Relaxed structures from a DFT study of the gas-phase reaction Mo(cyclo[CH2CHCHCHCHCHCH])(CO)2 + Si(NH2)4 → MoH(cyclo[CH2CHCHCHCHCHCH])(NHSi(NH2)3)(CO)2; second reactant: a molecular model of an amino group, surface modeled: silicon nitride

They can include metastable forms and fragments. Learned potentials proposed many of the starting structures.

A free molecule (9 C, 16 H, 1 Mo, 4 N, 2 O and 1 Si atoms, singlet), relaxed in ωB97X-D3(BJ):
33
pbc="F F F"
Mo -0.525 0.839 -0.949
C 0.528 2.782 -1.536
H 0.235 3.432 -2.363
C -0.169 3.011 -0.316
H -0.913 3.809 -0.353
C -0.133 2.257 0.893
H -0.932 2.483 1.604
C 0.612 1.11 1.104
H 0.317 0.51 1.966
C 1.96 0.815 0.477
H 2.286 -0.165 0.845
H 2.71 1.563 0.792
C 1.888 0.744 -1.033
H 2.405 -0.093 -1.509
C 1.475 1.762 -1.862
H 1.697 1.671 -2.93
C -2.387 0.456 -0.314
O -3.466 0.225 -0.013
C -0.965 0.056 -2.751
O -1.254 -0.385 -3.766
H -1.707 1.758 -1.745
N -0.251 -1.218 -0.449
H 0.07 -1.785 -1.222
Si -0.298 -2.143 0.97
N -0.49 -3.778 0.433
H -0.439 -4.527 1.106
H -1.163 -3.984 -0.29
N 1.067 -2.299 2.03
H 1.301 -1.587 2.703
H 1.879 -2.816 1.735
N -1.45 -1.426 2.055
H -2.381 -1.234 1.716
H -1.506 -1.846 2.972

The reactants' complex (9 C, 16 H, 1 Mo, 4 N, 2 O and 1 Si atoms, singlet), relaxed in ωB97X-D3(BJ):
33
pbc="F F F"
Mo 0.798 -0.131 0.098
C 1.169 0.284 2.313
H 1.067 1.246 2.824
C -0.025 -0.486 2.235
H -0.91 -0.059 2.712
C -0.209 -1.739 1.555
H -1.262 -2.031 1.455
C 0.702 -2.503 0.856
H 0.296 -3.345 0.288
C 2.202 -2.444 1.053
H 2.485 -2.814 2.057
H 2.677 -3.111 0.32
C 2.704 -1.028 0.817
H 3.654 -0.943 0.281
C 2.418 0.055 1.679
H 3.117 0.896 1.705
C 1.08 1.735 -0.322
O 1.279 2.856 -0.567
C 1.722 -0.41 -1.635
O 2.342 -0.56 -2.597
N -1.166 1.768 -2.621
H -0.16 1.811 -2.572
H -1.535 2.558 -3.127
Si -2.054 1.167 -1.29
N -1.242 -0.371 -0.931
H -1.821 -0.966 -0.349
H -1.062 -0.88 -1.79
N -2.187 1.888 0.257
H -1.371 1.89 0.85
H -2.712 2.745 0.351
N -3.663 1.081 -1.856
H -4.446 0.969 -1.234
H -3.886 0.87 -2.815
